Relaxed structures: Im-3m Li(110) on P4/mbm Hf3Si2(100)

12 cells of Li(110) on 4 of Hf3Si2(100), with [001] along [010]; the film is strained by +0.6% and −1.1% in the plane and −0.1% along its normal. The learned potential PET-MAD placed the film on the substrate, for up to three pairs of terminations. DFT then relaxed up to 6 Å on each side of the interface, with the rest of the substrate held and the rest of the film rigid, and the same atoms of each slab alone.

The interface (Hf48Li60Si32), relaxed in r2SCAN+rVV10:
140
Lattice="0 6.9865 0 -14.5775 0 0 0 0 38.4" pbc="T T F"
Hf -10.934 0.05 7.084
Hf -7.29 0.05 7.084
Hf -3.645 0.05 7.084
Hf -0.001 0.05 7.084
Si -10.934 2.673 7.832
Si -7.29 2.673 7.832
Si -3.645 2.673 7.832
Si -0.001 2.673 7.832
Hf -12.757 4.725 8.219
Hf -9.113 4.725 8.219
Hf -5.468 4.725 8.219
Hf -1.824 4.725 8.219
Hf -12.755 1.208 9.26
Hf -9.111 1.208 9.26
Hf -5.466 1.208 9.26
Hf -1.822 1.208 9.26
Si -10.933 6.121 9.608
Si -7.288 6.121 9.608
Si -3.644 6.121 9.608
Si 0 6.121 9.608
Hf -10.934 3.501 10.47
Hf -7.29 3.501 10.47
Hf -3.646 3.501 10.47
Hf -0.001 3.501 10.47
Si -10.933 0.863 11.34
Si -7.288 0.863 11.34
Si -3.644 0.863 11.34
Si 0.001 0.863 11.34
Hf -12.756 5.775 11.686
Hf -9.111 5.775 11.686
Hf -5.467 5.775 11.686
Hf -1.823 5.775 11.686
Hf -12.755 2.283 12.744
Hf -9.111 2.283 12.744
Hf -5.467 2.283 12.744
Hf -1.822 2.283 12.744
Si -10.933 4.357 13.09
Si -7.289 4.357 13.09
Si -3.644 4.357 13.09
Si 0 4.357 13.09
Hf -10.933 0 13.954
Hf -7.289 0 13.954
Hf -3.644 0 13.954
Hf 0 0 13.954
Si -10.933 2.629 14.819
Si -7.289 2.629 14.819
Si -3.644 2.629 14.819
Si 0 2.629 14.819
Hf -12.756 4.713 15.164
Hf -9.109 4.71 15.165
Hf -5.466 4.713 15.166
Hf -1.824 4.709 15.163
Hf -12.759 1.208 16.24
Hf -9.108 1.209 16.241
Hf -5.462 1.208 16.239
Hf -1.827 1.212 16.241
Si -10.93 6.125 16.59
Si -7.288 6.125 16.596
Si -3.638 6.126 16.593
Si -0.008 6.128 16.586
Hf -10.93 3.491 17.432
Hf -7.284 3.493 17.439
Hf -3.644 3.495 17.445
Hf -0.01 3.496 17.433
Si -10.935 0.878 18.326
Si -7.277 0.882 18.328
Si -3.646 0.885 18.342
Si -0.012 0.88 18.331
Hf -12.764 5.755 18.62
Hf -5.447 5.757 18.633
Hf -9.115 5.774 18.669
Hf -1.825 5.762 18.652
Hf -12.766 2.37 19.595
Hf -9.104 2.353 19.648
Hf -5.471 2.371 19.656
Hf -1.824 2.374 19.652
Si -14.57 4.344 20.071
Si -10.951 4.318 20.06
Si -7.284 4.346 20.07
Si -3.645 4.338 20.102
Li -11.037 6.936 20.821
Li -7.164 6.954 20.776
Li -14.531 0.014 20.922
Li -3.645 0.013 20.929
Li -9.17 4.815 21.813
Li -12.721 4.891 21.823
Li -5.488 5.007 21.828
Li -1.803 4.976 21.825
Li -0.002 2.725 22.136
Li -11.046 2.587 22.169
Li -7.231 2.824 22.179
Li -3.674 2.738 22.347
Li -8.972 0.647 22.491
Li -5.792 0.738 23.586
Li -1.685 0.801 23.582
Li -11.28 0.303 24.122
Li -14.024 5.798 24.243
Li -3.671 5.809 24.246
Li -10.972 4.332 24.365
Li -7.991 5.651 24.359
Li -13.327 2.369 24.451
Li -8.694 2.417 24.542
Li -5.673 3.723 24.496
Li -1.651 3.751 24.48
Li -13.412 0.523 26.82
Li -8.553 0.523 26.82
Li -3.694 0.523 26.82
Li -10.983 2.27 26.82
Li -6.124 2.27 26.82
Li -1.264 2.27 26.82
Li -13.412 4.016 26.82
Li -8.553 4.016 26.82
Li -3.694 4.016 26.82
Li -10.983 5.763 26.82
Li -6.124 5.763 26.82
Li -1.264 5.763 26.82
Li -10.986 0.526 29.234
Li -6.127 0.526 29.234
Li -1.267 0.526 29.234
Li -13.415 2.273 29.234
Li -8.556 2.273 29.234
Li -3.697 2.273 29.234
Li -10.986 4.02 29.234
Li -6.127 4.02 29.234
Li -1.267 4.02 29.234
Li -13.415 5.766 29.234
Li -8.556 5.766 29.234
Li -3.697 5.766 29.234
Li -13.424 0.529 31.592
Li -8.565 0.529 31.592
Li -3.706 0.529 31.592
Li -10.994 2.275 31.592
Li -6.135 2.275 31.592
Li -1.276 2.275 31.592
Li -13.424 4.022 31.592
Li -8.565 4.022 31.592
Li -3.706 4.022 31.592
Li -10.994 5.769 31.592
Li -6.135 5.769 31.592
Li -1.276 5.769 31.592

The strained slab of Im-3m Li(110) alone (Li60), relaxed in r2SCAN+rVV10:
60
Lattice="0 6.9865 0 -14.5775 0 0 0 0 23.04" pbc="T T F"
Li -13.413 0.559 6.593
Li -8.553 0.559 6.593
Li -3.694 0.559 6.593
Li -10.983 2.305 6.593
Li -6.124 2.305 6.593
Li -1.265 2.305 6.593
Li -13.413 4.052 6.593
Li -8.553 4.052 6.593
Li -3.694 4.052 6.593
Li -10.983 5.799 6.593
Li -6.124 5.799 6.593
Li -1.265 5.799 6.593
Li -10.976 0.557 9.003
Li -6.117 0.557 9.003
Li -1.257 0.557 9.003
Li -13.405 2.304 9.003
Li -8.546 2.304 9.003
Li -3.687 2.304 9.003
Li -10.976 4.051 9.003
Li -6.117 4.051 9.003
Li -1.257 4.051 9.003
Li -13.405 5.797 9.003
Li -8.546 5.797 9.003
Li -3.687 5.797 9.003
Li -13.402 0.556 11.517
Li -8.543 0.556 11.517
Li -3.684 0.556 11.517
Li -10.972 2.302 11.517
Li -6.113 2.302 11.517
Li -1.254 2.302 11.517
Li -13.402 4.049 11.517
Li -8.543 4.049 11.517
Li -3.684 4.049 11.517
Li -10.972 5.795 11.517
Li -6.113 5.795 11.517
Li -1.254 5.795 11.517
Li -10.975 0.559 13.93
Li -6.116 0.559 13.93
Li -1.257 0.559 13.93
Li -13.405 2.305 13.93
Li -8.546 2.305 13.93
Li -3.687 2.305 13.93
Li -10.975 4.052 13.93
Li -6.116 4.052 13.93
Li -1.257 4.052 13.93
Li -13.405 5.799 13.93
Li -8.546 5.799 13.93
Li -3.687 5.799 13.93
Li -13.414 0.561 16.288
Li -8.554 0.561 16.288
Li -3.695 0.561 16.288
Li -10.984 2.308 16.288
Li -6.125 2.308 16.288
Li -1.266 2.308 16.288
Li -13.414 4.054 16.288
Li -8.554 4.054 16.288
Li -3.695 4.054 16.288
Li -10.984 5.801 16.288
Li -6.125 5.801 16.288
Li -1.266 5.801 16.288

The interface (Hf48Li60Si32), relaxed in r2SCAN+rVV10:
140
Lattice="0 6.9865 0 -14.5775 0 0 0 0 38.4" pbc="T T F"
Si -10.932 2.727 7.21
Si -7.288 2.727 7.21
Si -3.643 2.727 7.21
Si 0.001 2.727 7.21
Hf -12.756 4.595 7.616
Hf -9.112 4.595 7.616
Hf -5.468 4.595 7.616
Hf -1.823 4.595 7.616
Hf -12.756 1.242 8.528
Hf -9.112 1.242 8.528
Hf -5.468 1.242 8.528
Hf -1.823 1.242 8.528
Si -10.933 6.122 8.862
Si -7.289 6.122 8.862
Si -3.645 6.122 8.862
Si 0 6.122 8.862
Hf -10.935 3.494 9.813
Hf -7.291 3.494 9.813
Hf -3.646 3.494 9.813
Hf -0.002 3.494 9.813
Si -10.933 0.864 10.605
Si -7.289 0.864 10.605
Si -3.644 0.864 10.605
Si 0 0.864 10.605
Hf -12.756 5.783 10.971
Hf -9.111 5.783 10.971
Hf -5.467 5.783 10.971
Hf -1.823 5.783 10.971
Hf -12.755 2.263 12.05
Hf -9.111 2.263 12.05
Hf -5.467 2.263 12.05
Hf -1.822 2.263 12.05
Si -10.933 4.357 12.386
Si -7.289 4.357 12.386
Si -3.644 4.357 12.386
Si 0 4.357 12.386
Hf -10.933 0 13.25
Hf -7.289 0 13.25
Hf -3.644 0 13.25
Hf 0 0 13.25
Si -10.933 2.629 14.114
Si -7.289 2.629 14.114
Si -3.644 2.629 14.114
Si 0 2.629 14.114
Hf -12.755 4.703 14.46
Hf -9.111 4.703 14.46
Hf -5.467 4.703 14.46
Hf -1.822 4.703 14.46
Hf -12.756 1.216 15.546
Hf -5.466 1.216 15.546
Hf -9.111 1.216 15.557
Hf -1.822 1.219 15.551
Si -10.934 6.115 15.891
Si -7.289 6.115 15.89
Si -3.645 6.117 15.886
Si 0 6.117 15.887
Hf -10.937 3.489 16.746
Hf -7.285 3.489 16.745
Hf -3.647 3.492 16.745
Hf 0.001 3.492 16.745
Si -14.571 0.87 17.624
Si -10.944 0.869 17.632
Si -7.279 0.869 17.632
Si -3.653 0.87 17.622
Hf -12.762 5.78 17.966
Hf -9.111 5.797 17.964
Hf -5.461 5.78 17.965
Hf -1.823 5.806 17.959
Hf -12.768 2.298 19.028
Hf -9.111 2.268 19.01
Hf -5.456 2.298 19.029
Hf -1.824 2.276 18.992
Si -10.933 4.351 19.396
Si -7.289 4.351 19.395
Si -3.624 4.357 19.397
Si -0.023 4.358 19.398
Hf -14.541 0.036 20.209
Hf -10.989 0.015 20.215
Hf -7.236 0.015 20.215
Hf -3.682 0.034 20.202
Li -9.108 4.845 21.062
Li -1.825 4.915 21.126
Li -12.791 4.796 21.191
Li -5.44 4.805 21.203
Li -10.853 2.892 21.539
Li -7.372 2.894 21.547
Li -3.49 2.886 21.553
Li -0.156 2.883 21.558
Li -12.754 1.17 22.277
Li -5.457 1.172 22.275
Li -9.118 0.926 22.366
Li -1.84 0.622 22.593
Li -10.657 5.605 23.293
Li -7.676 5.678 23.353
Li -13.927 6.139 23.724
Li -4.229 6.146 23.743
Li -1.767 4.612 23.988
Li -9.117 3.109 24.107
Li -12.462 3.635 24.058
Li -5.841 3.756 24.059
Li -0.222 2.091 24.291
Li -3.485 2.219 24.297
Li -11.23 1.018 24.424
Li -6.916 1.066 24.429
Li -13.89 0.912 26.645
Li -9.03 0.912 26.645
Li -4.171 0.912 26.645
Li -11.46 2.659 26.645
Li -6.601 2.659 26.645
Li -1.742 2.659 26.645
Li -13.89 4.405 26.645
Li -9.03 4.405 26.645
Li -4.171 4.405 26.645
Li -11.46 6.152 26.645
Li -6.601 6.152 26.645
Li -1.742 6.152 26.645
Li -11.463 0.915 29.058
Li -6.604 0.915 29.058
Li -1.745 0.915 29.058
Li -13.893 2.662 29.058
Li -9.033 2.662 29.058
Li -4.174 2.662 29.058
Li -11.463 4.409 29.058
Li -6.604 4.409 29.058
Li -1.745 4.409 29.058
Li -13.893 6.155 29.058
Li -9.033 6.155 29.058
Li -4.174 6.155 29.058
Li -13.901 0.918 31.416
Li -9.042 0.918 31.416
Li -4.183 0.918 31.416
Li -11.472 2.664 31.416
Li -6.612 2.664 31.416
Li -1.753 2.664 31.416
Li -13.901 4.411 31.416
Li -9.042 4.411 31.416
Li -4.183 4.411 31.416
Li -11.472 6.158 31.416
Li -6.612 6.158 31.416
Li -1.753 6.158 31.416

The interface (Hf48Li60Si32), relaxed in r2SCAN+rVV10:
140
Lattice="0 6.9865 0 -14.5775 0 0 0 0 38.4" pbc="T T F"
Hf -12.758 1.184 7.155
Hf -9.114 1.184 7.155
Hf -5.47 1.184 7.155
Hf -1.825 1.184 7.155
Si -10.935 6.174 7.395
Si -7.291 6.174 7.395
Si -3.647 6.174 7.395
Si -0.002 6.174 7.395
Hf -10.936 3.489 8.161
Hf -7.292 3.489 8.161
Hf -3.647 3.489 8.161
Hf -0.003 3.489 8.161
Si -10.935 0.877 9.111
Si -7.291 0.877 9.111
Si -3.646 0.877 9.111
Si -0.002 0.877 9.111
Hf -12.757 5.804 9.465
Hf -9.112 5.804 9.465
Hf -5.468 5.804 9.465
Hf -1.823 5.804 9.465
Hf -12.756 2.3 10.478
Hf -9.112 2.3 10.478
Hf -5.468 2.3 10.478
Hf -1.823 2.3 10.478
Si -10.934 4.351 10.838
Si -7.29 4.351 10.838
Si -3.645 4.351 10.838
Si -0.001 4.351 10.838
Hf -10.937 6.985 11.719
Hf -7.293 6.985 11.719
Hf -3.648 6.985 11.719
Hf -0.004 6.985 11.719
Si -10.933 2.629 12.56
Si -7.289 2.629 12.56
Si -3.644 2.629 12.56
Si 0 2.629 12.56
Hf -12.755 4.703 12.906
Hf -9.111 4.703 12.906
Hf -5.467 4.703 12.906
Hf -1.822 4.703 12.906
Hf -12.755 1.21 13.979
Hf -9.111 1.21 13.979
Hf -5.467 1.21 13.979
Hf -1.822 1.21 13.979
Si -10.933 6.122 14.325
Si -7.289 6.122 14.325
Si -3.644 6.122 14.325
Si 0 6.122 14.325
Hf -10.937 3.5 15.182
Hf -7.287 3.502 15.182
Hf -3.643 3.5 15.182
Hf 0.001 3.5 15.185
Si -10.934 0.871 16.055
Si -7.289 0.873 16.057
Si -3.643 0.871 16.055
Si 0 0.869 16.057
Hf -12.757 5.795 16.413
Hf -9.112 5.797 16.408
Hf -5.465 5.8 16.413
Hf -1.82 5.792 16.408
Hf -12.758 2.289 17.473
Hf -9.112 2.301 17.469
Hf -5.466 2.299 17.469
Hf -1.819 2.291 17.473
Si -10.937 4.37 17.801
Si -7.29 4.375 17.796
Si -3.639 4.369 17.8
Si -0.001 4.364 17.81
Hf -10.911 6.966 18.707
Hf -7.308 6.971 18.711
Hf -3.631 6.965 18.706
Hf -0.017 6.956 18.713
Si -14.573 2.633 19.522
Si -10.948 2.645 19.512
Si -3.638 2.646 19.511
Si -7.284 2.664 19.52
Hf -12.755 4.723 19.795
Hf -9.115 4.719 19.777
Hf -5.463 4.732 19.767
Hf -1.823 4.71 19.801
Li -12.75 1.299 20.804
Li -1.828 1.318 20.807
Li -9.102 1.483 20.791
Li -5.475 1.452 20.781
Li -10.75 6.41 21.742
Li -3.796 6.398 21.748
Li -0.015 6.268 21.835
Li -7.306 6.543 21.77
Li -14.567 3.192 22.021
Li -10.98 3.348 21.965
Li -3.619 3.337 21.965
Li -7.273 3.557 21.989
Li -12.26 5.696 24.003
Li -2.296 5.692 24.024
Li -9.713 0.715 24.132
Li -4.834 0.724 24.125
Li -2.325 2.336 24.238
Li -9.551 4.228 24.16
Li -4.994 4.219 24.183
Li -14.56 0.686 24.315
Li -7.277 2.227 24.349
Li -12.217 2.332 24.251
Li -7.265 5.889 24.419
Li -14.558 4.155 24.481
Li -12.124 0.626 26.744
Li -7.264 0.626 26.744
Li -2.405 0.626 26.744
Li -14.553 2.373 26.744
Li -9.694 2.373 26.744
Li -4.835 2.373 26.744
Li -12.124 4.12 26.744
Li -7.264 4.12 26.744
Li -2.405 4.12 26.744
Li -14.553 5.866 26.744
Li -9.694 5.866 26.744
Li -4.835 5.866 26.744
Li -14.556 0.629 29.157
Li -9.697 0.629 29.157
Li -4.838 0.629 29.157
Li -12.127 2.376 29.157
Li -7.267 2.376 29.157
Li -2.408 2.376 29.157
Li -14.556 4.123 29.157
Li -9.697 4.123 29.157
Li -4.838 4.123 29.157
Li -12.127 5.869 29.157
Li -7.267 5.869 29.157
Li -2.408 5.869 29.157
Li -12.135 0.632 31.515
Li -7.276 0.632 31.515
Li -2.417 0.632 31.515
Li -14.565 2.378 31.515
Li -9.706 2.378 31.515
Li -4.846 2.378 31.515
Li -12.135 4.125 31.515
Li -7.276 4.125 31.515
Li -2.417 4.125 31.515
Li -14.565 5.872 31.515
Li -9.706 5.872 31.515
Li -4.846 5.872 31.515
